Relaxed structures from a DFT study of interstitial H in amorphous In-Zn oxide (In:Zn = 2:1)

They can include metastable forms and reference structures, such as a clean host or a free molecule. Learned potentials proposed many of the starting structures, and made any amorphous part.

A periodic cell (HIn48O96Zn24, charge +1), relaxed in r2SCAN:
169
Lattice="13.0111 0 0 0 13.0111 0 0 0 13.0111" pbc="T T T"
O 4.93 6.231 0.132
In 12.139 8.166 0.147
O 8.189 6.534 0.258
In 1.971 9.68 0.293
O 7.855 2.773 0.438
Zn 1.66 6.312 0.374
O 5.58 8.997 0.366
O 4.157 3.565 0.513
In 11.92 4.095 0.624
O 11.032 2.009 0.754
In 2.043 12.826 0.785
In 2.06 3.128 0.931
O 12.759 6.098 0.916
O 2.671 7.899 1.101
Zn 5.99 3.039 1.189
O 6.821 11.291 1.317
O 0.044 12.629 1.284
Zn 6.636 0.201 1.432
O 9.943 4.542 1.429
In 6.445 7.177 1.382
O 10.665 11.149 1.364
O 3.159 11.165 1.383
Zn 5.016 10.458 1.486
O 0.339 9.452 1.588
In 9.291 9.533 1.616
O 10.791 8.08 1.743
O 6.391 4.914 1.884
O 2.207 5.078 1.896
In 9.27 2.499 1.98
In 9.526 6.475 1.992
O 2.443 1.418 2.051
In 4.249 5.347 2.117
O 0.198 3.293 2.201
O 8.328 0.628 2.515
In 12.345 1.363 2.491
O 8.038 7.952 2.612
Zn 9.614 12.281 2.587
O 5.88 1.621 2.664
Zn 1.58 8.291 2.731
In 12.418 10.983 2.741
Zn 0.401 5.337 2.788
O 4.97 7.178 2.903
In 3.958 1.883 3.4
O 5.026 10.411 3.418
Zn 3.038 11.253 3.384
O 9.083 10.528 3.515
O 11.289 12.635 3.502
O 10.665 2.283 3.616
O 8.21 3.413 3.737
Zn 6.588 4.586 3.75
In 7.048 10.573 3.773
O 4.577 3.974 3.858
O 0.719 7.009 3.865
O 1.077 11.761 3.891
O 9.885 6.199 4.05
O 2.563 9.384 3.979
In 7.346 1.479 4.348
O 3.719 12.954 4.262
O 12.214 4.872 4.404
In 4.586 8.582 4.413
O 12.065 9.473 4.412
In 10.189 4.122 4.544
Zn 8.159 7.42 4.639
O 12.94 1.445 4.667
In 11.676 7.258 4.677
O 2.493 2.404 4.856
O 6.772 12.279 4.997
In 0.601 3.429 5.108
O 6.843 8.863 5.085
Zn 10.254 9.94 5.127
In 10.884 0.736 5.188
O 6.972 5.87 5.177
In 1.72 0.443 5.265
In 1.072 10.24 5.346
In 1.848 6.804 5.681
O 8.873 1.053 5.787
O 3.932 7.205 5.836
O 6.307 2.591 5.859
In 3.874 3.801 5.895
O 9.807 8.109 5.877
In 4.693 11.997 5.857
O 1.976 4.81 6.02
O 4.617 9.973 6.29
O 10.019 11.445 6.252
O 2.527 11.712 6.267
O 9.524 3.756 6.491
In 7.487 4.296 6.511
O 12.68 7.019 6.561
O 1.681 8.68 6.581
Zn 5.689 6.582 6.676
In 8.119 12.267 6.697
Zn 6.391 9.373 6.924
O 12.641 3.499 6.987
O 12.957 10.655 7.13
O 11.188 0.7 7.27
O 1.231 0.856 7.343
O 5.112 4.819 7.287
O 3.887 2.315 7.38
O 5.691 12.874 7.47
Zn 0.03 8.698 7.631
In 9.408 7.182 7.715
In 3.472 8.681 7.651
In 12.612 5.35 7.77
O 7.652 6.079 7.808
In 5.819 1.941 7.903
In 9.403 2.095 7.892
O 7.35 10.67 7.941
In 11.36 11.683 7.895
O 5.457 8.063 8.058
In 12.615 1.874 8.249
In 1.802 11.966 8.187
O 7.499 3.185 8.429
O 8.37 0.322 8.52
O 10.728 5.806 8.463
O 2.63 6.8 8.525
Zn 2.65 1.888 8.684
Zn 3.9 5.285 8.769
O 2.451 10.107 9.04
In 6.345 12.139 9.314
O 10.896 2.367 9.421
O 9.46 8.38 9.422
O 12.816 8.602 9.493
Zn 8.336 9.934 9.456
O 10.316 11.047 9.537
O 0.147 12.126 9.548
O 2.943 0.139 9.634
In 7.138 4.981 9.559
O 0.985 2.24 9.761
O 0.138 5.489 9.842
O 5.834 1.143 9.985
O 3.432 3.782 10.041
Zn 5.437 7.84 10.011
O 5.328 5.898 10.081
Zn 9.28 12.566 10.174
In 1.703 7.253 10.317
Zn 11.013 9.183 10.351
In 10.988 5.661 10.49
In 0.557 10.267 10.544
Zn 3.567 10.361 10.616
In 1.449 4.043 10.733
O 8.752 5.691 10.714
O 6.974 8.741 10.695
O 7.758 11.441 10.681
H 12.095 12.786 10.716
Zn 1.231 0.527 10.774
O 3.683 8.413 10.883
O 5.082 11.434 10.996
In 4.279 0.425 11.318
O 9.046 1.025 11.362
O 6.677 3.874 11.366
In 7.16 1.808 11.549
In 10.85 2 11.538
In 8.654 7.703 11.493
O 12.084 0.245 11.583
O 10.847 7.426 11.622
In 4.547 4.715 11.711
O 2.413 5.734 11.695
O 10.667 4.1 11.85
O 2.012 11.134 11.831
O 11.928 10.118 11.913
O 0.947 8.312 11.963
O 2.477 1.048 12.219
In 6.824 10.339 12.214
O 0.589 3.405 12.489
In 8.487 4.58 12.575
Zn 4.114 7.861 12.664
O 8.671 9.431 12.703
O 5.755 0.895 12.811
Zn 11.725 11.801 12.897

A periodic cell (HIn48O96Zn24, charge +1), relaxed in HSE06:
169
Lattice="13.0111 0 0 0 13.0111 0 0 0 13.0111" pbc="T T T"
O 4.924 6.236 0.14
In 12.124 8.136 0.152
O 8.177 6.533 0.263
In 1.905 9.663 0.298
O 7.86 2.791 0.421
Zn 1.645 6.375 0.36
O 5.615 8.984 0.376
O 4.127 3.587 0.477
In 11.917 4.081 0.605
O 11.018 2.017 0.74
In 2.048 12.848 0.842
O 12.732 6.063 0.94
In 2.052 3.177 0.952
Zn 5.959 3.026 1.149
O 6.747 11.363 1.132
O 2.689 7.95 1.15
O 0.051 12.64 1.312
Zn 6.636 0.239 1.4
O 9.935 4.548 1.393
In 6.439 7.168 1.392
O 10.667 11.13 1.379
O 3.124 11.162 1.389
Zn 5.015 10.477 1.458
O 0.311 9.457 1.616
In 9.285 9.517 1.612
O 10.764 8.069 1.704
O 6.357 4.894 1.885
O 2.207 5.112 1.892
O 2.483 1.464 2.035
In 9.263 2.512 1.957
In 9.529 6.462 1.989
In 4.244 5.346 2.114
O 0.188 3.286 2.174
O 8.331 0.64 2.496
In 12.329 1.377 2.471
O 8.046 7.916 2.621
Zn 9.599 12.27 2.589
O 5.878 1.624 2.676
Zn 0.386 5.339 2.786
Zn 1.557 8.311 2.763
In 12.406 10.989 2.767
O 4.98 7.153 2.919
In 3.964 1.871 3.417
O 5.072 10.363 3.384
Zn 3.03 11.237 3.387
O 9.032 10.512 3.488
O 11.271 12.642 3.505
O 10.664 2.3 3.586
O 8.229 3.415 3.717
Zn 6.574 4.555 3.748
O 4.561 3.955 3.868
O 0.709 7.008 3.895
In 7.04 10.507 3.89
O 1.051 11.749 3.932
O 9.934 6.184 4.032
O 2.555 9.402 4.006
In 7.372 1.491 4.326
O 3.713 12.934 4.26
O 12.234 4.836 4.421
In 4.556 8.571 4.393
O 12.041 9.454 4.412
In 10.201 4.12 4.533
O 12.941 1.46 4.635
Zn 8.163 7.377 4.644
In 11.688 7.248 4.71
O 2.493 2.385 4.862
O 6.758 12.25 5.017
In 0.612 3.417 5.141
O 6.837 8.806 5.133
Zn 10.241 9.899 5.125
In 10.896 0.789 5.154
O 6.986 5.831 5.184
In 1.704 0.439 5.261
In 1.068 10.254 5.396
O 8.885 1.016 5.742
In 1.839 6.791 5.698
O 3.911 7.219 5.826
O 6.362 2.583 5.856
In 3.867 3.79 5.897
O 9.802 8.057 5.889
In 4.683 12.003 5.866
O 1.992 4.804 6.008
O 4.61 9.979 6.26
O 9.944 11.361 6.276
O 2.524 11.722 6.281
O 9.534 3.72 6.47
In 7.51 4.29 6.522
Zn 5.666 6.575 6.649
O 12.676 6.989 6.594
O 1.669 8.666 6.579
In 8.106 12.266 6.689
Zn 6.357 9.376 6.948
O 12.66 3.487 7.014
O 12.894 10.594 7.139
O 11.2 0.681 7.22
O 1.215 0.853 7.299
O 5.087 4.827 7.272
O 3.915 2.307 7.37
O 5.683 12.871 7.472
In 3.457 8.706 7.637
In 9.397 7.184 7.738
Zn 0.036 8.672 7.661
In 12.566 5.323 7.791
O 7.662 6.066 7.821
In 11.321 11.67 7.828
In 5.844 1.929 7.877
In 9.422 2.081 7.88
O 7.327 10.677 7.945
O 5.421 8.06 8.058
In 12.643 1.833 8.239
In 1.923 12.09 8.215
O 7.506 3.187 8.424
O 8.389 0.322 8.486
O 10.703 5.806 8.484
O 2.622 6.839 8.552
Zn 2.779 2.078 8.831
Zn 3.89 5.324 8.755
O 2.516 10.183 8.996
In 6.352 12.148 9.31
O 10.911 2.297 9.397
O 9.483 8.409 9.414
O 12.915 8.619 9.548
Zn 8.287 9.899 9.453
O 3.022 0.252 9.629
In 7.137 4.978 9.563
O 10.426 11.09 9.557
O 0.258 12.221 9.562
O 0.986 2.279 9.752
O 0.103 5.495 9.845
O 5.864 1.143 9.972
O 3.382 3.791 10.004
Zn 5.418 7.829 10.013
O 5.322 5.88 10.079
Zn 9.286 12.556 10.154
In 1.706 7.273 10.345
Zn 11.04 9.203 10.365
In 10.973 5.674 10.504
In 0.57 10.362 10.469
Zn 3.584 10.341 10.626
O 7.771 11.421 10.648
In 1.407 4.076 10.741
O 8.741 5.703 10.726
O 6.975 8.723 10.695
H 12.08 12.798 10.725
Zn 1.267 0.58 10.759
O 3.673 8.403 10.91
O 5.096 11.448 10.973
In 4.316 0.422 11.332
O 9.024 1.04 11.326
O 6.676 3.891 11.358
In 7.164 1.842 11.522
In 10.825 1.991 11.522
In 8.649 7.707 11.51
O 12.02 0.229 11.595
O 10.833 7.441 11.611
In 4.517 4.745 11.71
O 2.422 5.715 11.687
O 10.674 4.088 11.822
O 2.033 11.029 11.8
O 12.024 10.106 11.91
O 0.947 8.12 12.098
O 2.495 0.956 12.225
In 6.836 10.347 12.204
O 0.604 3.399 12.492
In 8.476 4.593 12.575
Zn 4.118 7.887 12.713
O 8.676 9.433 12.703
O 5.742 1.006 12.799
Zn 11.733 11.775 12.908

A periodic cell (HIn48O96Zn24, charge -1), relaxed in r2SCAN:
169
Lattice="13.0111 0 0 0 13.0111 0 0 0 13.0111" pbc="T T T"
O 4.905 6.246 0.143
In 1.783 9.644 0.139
O 8.217 6.589 0.246
O 7.961 2.753 0.281
Zn 1.674 6.385 0.324
In 12.075 8.001 0.288
O 5.672 8.939 0.419
O 4.187 3.583 0.469
O 11.073 2.001 0.643
In 11.954 4.049 0.563
In 2.026 12.791 0.737
In 2.109 3.058 0.838
Zn 6.029 2.961 1.038
O 12.751 6.004 0.966
O 6.662 11.397 0.983
O 2.681 7.997 1.103
Zn 6.702 0.234 1.304
O 3.114 11.086 1.299
O 0.09 12.64 1.335
O 9.95 4.5 1.353
In 6.434 7.129 1.377
Zn 5.007 10.471 1.425
O 0.279 9.391 1.575
O 10.522 10.984 1.597
O 6.453 4.84 1.807
O 2.232 5.055 1.789
O 10.714 7.942 1.835
In 9.325 2.448 1.869
In 9.202 9.395 1.921
In 9.452 6.339 2.047
O 2.471 1.381 2.058
O 0.255 3.235 2.087
In 4.274 5.244 2.077
O 8.363 0.599 2.331
In 12.397 1.31 2.396
O 5.907 1.582 2.616
In 12.402 11.011 2.628
Zn 0.475 5.261 2.748
O 7.994 7.814 2.722
Zn 1.557 8.283 2.706
O 4.983 7.046 2.922
Zn 9.543 12.241 2.942
O 5.092 10.252 3.334
Zn 2.996 11.18 3.304
In 3.996 1.81 3.38
O 10.755 2.31 3.493
O 8.283 3.356 3.641
O 11.341 12.616 3.561
Zn 6.649 4.519 3.686
O 8.921 10.504 3.709
O 4.648 3.916 3.839
O 0.821 6.927 3.86
O 1.059 11.687 3.867
O 2.552 9.352 3.966
O 9.909 6.095 4.086
In 6.958 10.396 4.133
In 7.397 1.449 4.22
O 3.697 12.849 4.217
O 12.071 9.32 4.251
O 12.269 4.815 4.351
In 4.506 8.482 4.356
In 10.228 4.05 4.548
O 0.011 1.472 4.592
In 11.749 7.153 4.621
Zn 8.262 7.303 4.758
O 2.592 2.355 4.863
O 8.998 0.455 5.104
In 11.006 0.927 5.145
In 0.717 3.417 5.089
In 1.731 0.379 5.19
O 7.057 5.73 5.153
O 6.595 12.199 5.153
O 6.875 8.622 5.294
In 1.005 10.17 5.32
Zn 10.662 9.836 5.51
In 1.869 6.752 5.747
O 6.452 2.487 5.826
O 3.952 7.154 5.849
In 3.989 3.772 5.895
O 9.92 7.987 5.906
In 4.564 11.92 5.902
O 2.071 4.749 6.054
O 4.676 9.881 6.145
O 2.394 11.628 6.26
O 9.496 3.425 6.426
O 12.742 6.88 6.538
In 7.533 4.238 6.551
Zn 5.782 6.632 6.632
O 1.683 8.665 6.589
In 8.191 12.221 6.579
O 9.818 10.994 6.75
O 12.423 10.236 6.758
O 12.587 3.412 6.853
Zn 6.396 9.377 7.043
O 11.099 0.696 7.238
O 1.368 0.916 7.237
O 5.191 4.88 7.269
O 4.098 2.338 7.393
Zn 0.015 8.584 7.629
In 3.508 8.736 7.607
In 12.52 5.214 7.741
O 5.111 12.731 7.711
In 6.017 1.72 7.828
O 7.679 6.164 7.762
In 9.422 7.28 7.786
In 11.453 11.686 7.886
O 7.942 0.643 8.04
O 7.327 10.737 7.991
O 5.454 8.078 8.121
In 12.726 1.779 8.159
In 9.419 2.152 8.264
In 2.148 12.192 8.269
O 10.647 5.761 8.413
O 7.527 3.307 8.514
O 2.671 6.882 8.556
Zn 3.954 5.407 8.719
Zn 2.905 2.192 8.793
O 3.035 10.388 8.83
O 0.18 12.085 9.02
Zn 8.79 10.298 9.235
O 11.155 2.595 9.346
In 6.199 12.017 9.324
O 1.101 2.546 9.531
In 7.097 5.122 9.534
O 0.067 8.61 9.485
O 9.623 8.557 9.454
O 10.484 11.375 9.705
O 2.873 0.434 9.826
O 0.052 5.547 9.77
O 5.878 1.101 9.971
O 3.482 3.861 9.997
O 5.304 6.018 10.096
Zn 5.359 7.964 10.078
In 1.681 7.464 10.308
In 10.964 5.568 10.438
Zn 11.416 8.805 10.366
O 7.774 11.481 10.619
O 9.096 1.445 10.658
In 1.463 4.26 10.651
O 8.753 5.779 10.676
Zn 3.352 10.507 10.69
O 6.961 8.704 10.815
Zn 9.371 12.542 10.811
Zn 1.284 1.168 10.941
In 12.746 11.523 10.949
O 3.57 8.566 11.007
O 5.007 11.48 11.098
In 4.348 0.526 11.379
O 12.531 0.539 11.354
In 7.207 1.952 11.371
In 11.036 1.974 11.436
O 6.662 3.997 11.351
In 8.717 7.801 11.493
O 2.467 5.829 11.628
O 10.86 7.318 11.648
In 4.545 4.785 11.689
O 10.659 4.065 11.81
O 1.734 11.247 11.822
O 11.751 10.005 11.943
O 0.825 8.012 12.155
In 6.817 10.338 12.17
O 2.615 1.226 12.377
O 0.636 3.395 12.35
H 9.908 12.53 12.395
In 8.515 4.628 12.529
Zn 4.125 7.926 12.743
Zn 10.249 10.973 12.707
O 5.836 1.143 12.769
O 8.811 9.552 12.814

A periodic cell (In48O96Zn24), relaxed in r2SCAN:
168
Lattice="13.0111 0 0 0 13.0111 0 0 0 13.0111" pbc="T T T"
O 4.928 6.253 0.111
In 1.776 9.651 0.13
O 8.208 6.538 0.184
In 12.115 7.96 0.211
Zn 1.702 6.382 0.324
O 5.663 8.956 0.345
O 7.9 2.777 0.38
O 4.205 3.593 0.489
In 11.965 4.012 0.542
O 11.073 1.972 0.708
In 2.049 12.832 0.808
In 2.127 3.092 0.879
O 12.753 5.983 0.953
Zn 6.018 2.975 1.113
O 2.717 8.028 1.087
O 6.743 11.342 1.109
O 10.501 11.1 1.224
O 9.965 4.503 1.327
In 6.445 7.128 1.342
O 3.097 11.099 1.298
Zn 6.653 0.21 1.412
Zn 4.977 10.453 1.393
O 0.113 12.656 1.367
O 0.278 9.385 1.557
O 10.706 8.003 1.695
In 9.217 9.449 1.741
O 6.425 4.881 1.848
O 2.243 5.088 1.806
In 9.313 2.467 1.905
In 9.489 6.374 1.973
O 2.479 1.426 2.101
O 0.253 3.257 2.112
In 4.278 5.287 2.095
In 12.397 1.332 2.415
O 8.336 0.631 2.456
Zn 9.575 12.241 2.547
O 8.029 7.856 2.601
In 12.388 11.002 2.565
O 5.901 1.605 2.681
Zn 1.583 8.291 2.694
Zn 0.464 5.269 2.753
O 4.983 7.117 2.875
O 5.051 10.361 3.313
Zn 2.972 11.189 3.317
In 3.991 1.861 3.429
O 10.723 2.266 3.539
O 8.99 10.568 3.497
O 11.253 12.56 3.462
O 8.269 3.394 3.677
Zn 6.634 4.553 3.717
O 4.621 3.957 3.89
O 0.824 6.948 3.855
In 7.014 10.533 3.881
O 1.03 11.694 3.892
O 9.935 6.146 4.011
O 2.544 9.359 3.981
O 12.049 9.354 4.212
O 3.672 12.888 4.231
In 7.41 1.464 4.312
In 4.557 8.545 4.319
O 12.277 4.818 4.371
In 10.241 4.081 4.498
O 12.992 1.425 4.602
In 11.752 7.188 4.611
Zn 8.261 7.368 4.663
O 2.551 2.384 4.903
O 6.72 12.278 5.019
In 10.964 0.759 5.104
In 0.666 3.395 5.132
O 6.901 8.758 5.063
In 1.719 0.386 5.237
O 7.031 5.827 5.151
In 0.984 10.18 5.331
Zn 10.638 9.872 5.494
O 8.952 0.92 5.673
In 1.899 6.803 5.736
O 3.966 7.203 5.805
In 4.637 11.962 5.829
O 6.435 2.522 5.885
In 3.932 3.765 5.947
O 9.9 8.009 5.881
O 2.001 4.784 6.139
O 4.7 9.929 6.092
O 2.432 11.638 6.29
O 9.55 3.72 6.427
In 7.513 4.285 6.516
O 12.776 6.923 6.507
Zn 5.735 6.6 6.608
O 9.799 11.15 6.621
O 1.726 8.734 6.651
In 8.049 12.248 6.718
Zn 6.449 9.327 6.843
O 12.347 10.198 6.754
O 12.563 3.385 6.92
O 11.265 0.597 7.175
O 1.428 0.95 7.305
O 5.177 4.858 7.277
O 4.088 2.286 7.414
O 5.593 12.789 7.478
Zn 0.008 8.586 7.62
In 3.59 8.801 7.584
In 12.65 5.24 7.704
In 9.461 7.203 7.738
In 9.529 2.105 7.808
O 7.708 6.109 7.788
In 6.019 1.804 7.941
O 5.527 8.065 8.028
O 7.215 10.64 7.976
In 11.368 11.606 7.965
In 12.715 1.738 8.213
In 2.17 12.184 8.287
O 8.325 0.479 8.389
O 7.576 3.215 8.438
O 10.775 5.792 8.405
O 2.754 6.924 8.536
Zn 3.967 5.397 8.744
Zn 2.835 2.158 8.765
O 3.642 10.654 8.794
O 0.225 11.923 8.967
O 10.979 2.311 9.348
In 5.851 11.797 9.291
O 9.621 8.519 9.414
Zn 8.218 9.843 9.429
In 7.137 5.004 9.517
O 0.129 8.585 9.468
O 1.07 2.515 9.588
O 2.91 0.414 9.84
O 0.129 5.518 9.764
O 5.891 0.988 9.994
O 3.503 3.838 9.988
Zn 5.38 7.906 9.99
O 10.617 11.46 9.986
Zn 9.057 12.643 9.996
O 5.373 5.969 10.092
In 1.705 7.396 10.286
Zn 11.439 8.702 10.286
In 11.006 5.458 10.41
O 7.62 11.404 10.531
O 8.791 5.673 10.647
In 1.508 4.228 10.683
O 7.014 8.694 10.688
Zn 3.324 10.474 10.708
O 3.609 8.538 10.907
In 12.754 11.497 10.92
Zn 1.301 1.163 11
O 6.695 3.87 11.309
O 4.957 11.447 11.254
In 4.352 0.518 11.43
O 12.579 0.49 11.41
O 9.087 0.966 11.374
In 8.736 7.683 11.447
In 7.225 1.81 11.481
In 10.977 1.808 11.479
O 2.522 5.806 11.634
O 10.883 7.234 11.586
In 4.589 4.749 11.691
O 1.748 11.183 11.747
O 10.685 3.948 11.777
O 11.859 9.864 11.876
O 0.895 7.959 12.147
In 6.782 10.363 12.178
Zn 10.25 10.781 12.323
O 2.631 1.219 12.413
O 0.68 3.384 12.383
In 8.541 4.556 12.507
O 8.776 9.524 12.645
Zn 4.115 7.907 12.675
O 5.809 1.078 12.855

A periodic cell (HIn48O96Zn24, charge +1), relaxed in r2SCAN:
169
Lattice="13.0111 0 0 0 13.0111 0 0 0 13.0111" pbc="T T T"
O 4.934 6.24 0.142
In 12.152 8.091 0.194
O 8.182 6.519 0.258
In 1.919 9.651 0.253
Zn 1.662 6.363 0.35
O 5.606 9.005 0.357
O 7.819 2.783 0.468
O 4.163 3.562 0.514
In 11.904 4.064 0.638
O 11.023 1.992 0.79
In 2.049 12.832 0.816
In 2.06 3.138 0.93
O 12.745 6.052 0.945
O 2.717 7.937 1.133
Zn 5.984 3.068 1.228
O 10.691 11.157 1.302
O 6.818 11.306 1.275
O 0.062 12.609 1.305
Zn 6.637 0.213 1.442
O 9.925 4.539 1.417
In 6.446 7.187 1.389
O 3.142 11.142 1.361
Zn 5.01 10.461 1.476
O 0.33 9.427 1.586
In 9.313 9.545 1.62
O 10.772 8.06 1.733
O 6.385 4.938 1.91
O 2.213 5.099 1.868
In 9.261 2.498 1.981
In 9.499 6.465 1.997
O 2.458 1.435 2.057
In 4.244 5.365 2.131
O 0.214 3.289 2.206
O 8.33 0.623 2.515
In 12.352 1.354 2.46
Zn 9.633 12.285 2.546
O 8.038 7.974 2.609
O 5.887 1.625 2.683
Zn 1.601 8.299 2.736
In 12.412 10.978 2.721
Zn 0.409 5.34 2.773
O 4.979 7.188 2.913
In 3.965 1.891 3.407
O 5.052 10.42 3.408
Zn 3.017 11.239 3.362
O 9.106 10.549 3.513
O 11.28 12.633 3.503
O 10.673 2.322 3.604
O 8.205 3.422 3.738
Zn 6.586 4.602 3.772
In 7.074 10.561 3.78
O 4.582 3.986 3.877
O 0.752 7.003 3.863
O 1.063 11.737 3.897
O 9.875 6.21 4.047
O 2.572 9.392 3.99
O 3.706 12.941 4.233
O 12.039 9.435 4.329
In 7.354 1.489 4.351
O 12.212 4.887 4.384
In 4.587 8.59 4.409
In 10.182 4.144 4.545
O 12.955 1.457 4.609
In 11.692 7.25 4.65
Zn 8.186 7.43 4.656
O 2.509 2.402 4.86
O 6.773 12.267 5.018
In 10.9 0.815 5.141
In 0.61 3.433 5.078
O 6.862 8.863 5.088
In 1.712 0.434 5.231
O 6.982 5.886 5.195
Zn 10.327 9.95 5.18
In 1.067 10.218 5.362
In 1.867 6.783 5.683
O 8.889 1.036 5.757
O 3.945 7.203 5.834
In 4.692 11.975 5.809
O 6.321 2.576 5.878
In 3.881 3.778 5.921
O 9.82 8.106 5.884
O 1.978 4.79 6.045
O 4.616 9.958 6.258
O 2.511 11.69 6.251
O 9.986 11.359 6.393
O 9.506 3.782 6.486
In 7.467 4.32 6.536
O 12.686 6.965 6.537
O 1.684 8.65 6.588
Zn 5.689 6.604 6.677
In 8.135 12.259 6.688
O 12.59 3.484 6.929
Zn 6.384 9.379 6.905
O 12.72 10.407 6.968
O 11.191 0.751 7.212
O 1.231 0.873 7.266
O 5.136 4.834 7.284
O 3.909 2.323 7.428
O 5.552 12.841 7.501
Zn 13.01 8.6 7.614
In 3.47 8.694 7.645
In 9.425 7.241 7.739
In 12.595 5.311 7.754
O 7.67 6.132 7.84
In 11.511 11.771 7.818
In 5.855 1.902 7.909
In 9.425 2.134 7.876
O 7.314 10.68 7.949
O 5.459 8.087 8.072
In 12.658 1.874 8.222
In 2.059 12.146 8.202
O 7.501 3.213 8.439
O 8.257 0.407 8.456
O 10.746 5.87 8.48
O 2.651 6.796 8.535
Zn 3.904 5.283 8.758
Zn 2.789 2.066 8.894
O 2.558 10.187 8.995
O 0.248 12.101 9.287
In 6.27 12.121 9.313
O 10.918 2.402 9.388
O 9.575 8.553 9.41
O 12.981 8.554 9.515
Zn 8.141 9.808 9.469
In 7.136 4.998 9.567
O 2.973 0.252 9.704
O 10.617 11.587 9.709
O 0.982 2.258 9.76
O 0.122 5.456 9.828
O 5.828 1.13 10.011
O 3.414 3.759 10.024
Zn 5.404 7.82 10.016
O 5.311 5.885 10.082
Zn 9.104 12.73 10.118
In 1.705 7.233 10.323
H 11.305 12.013 10.273
Zn 11.193 8.927 10.423
In 0.607 10.371 10.391
In 10.983 5.539 10.485
Zn 3.599 10.33 10.635
O 7.772 11.4 10.615
O 8.766 5.698 10.712
O 6.982 8.683 10.701
In 1.423 4.046 10.755
Zn 0.993 0.576 10.863
O 3.665 8.392 10.9
O 5.098 11.425 11.034
In 4.253 0.421 11.377
O 9.013 1.127 11.369
O 6.67 3.907 11.381
O 12.151 0.218 11.53
In 10.933 1.902 11.524
In 8.688 7.69 11.531
In 7.115 1.846 11.577
O 10.868 7.33 11.636
In 4.54 4.724 11.727
O 2.443 5.687 11.692
O 12.03 10.08 11.821
O 2.029 11.064 11.777
O 10.65 4.018 11.855
O 0.955 8.078 12.093
O 2.421 1.034 12.23
In 6.849 10.361 12.23
O 0.568 3.381 12.496
In 8.502 4.559 12.576
Zn 4.122 7.879 12.694
O 8.689 9.431 12.699
O 5.731 0.895 12.834
Zn 11.766 11.832 12.816
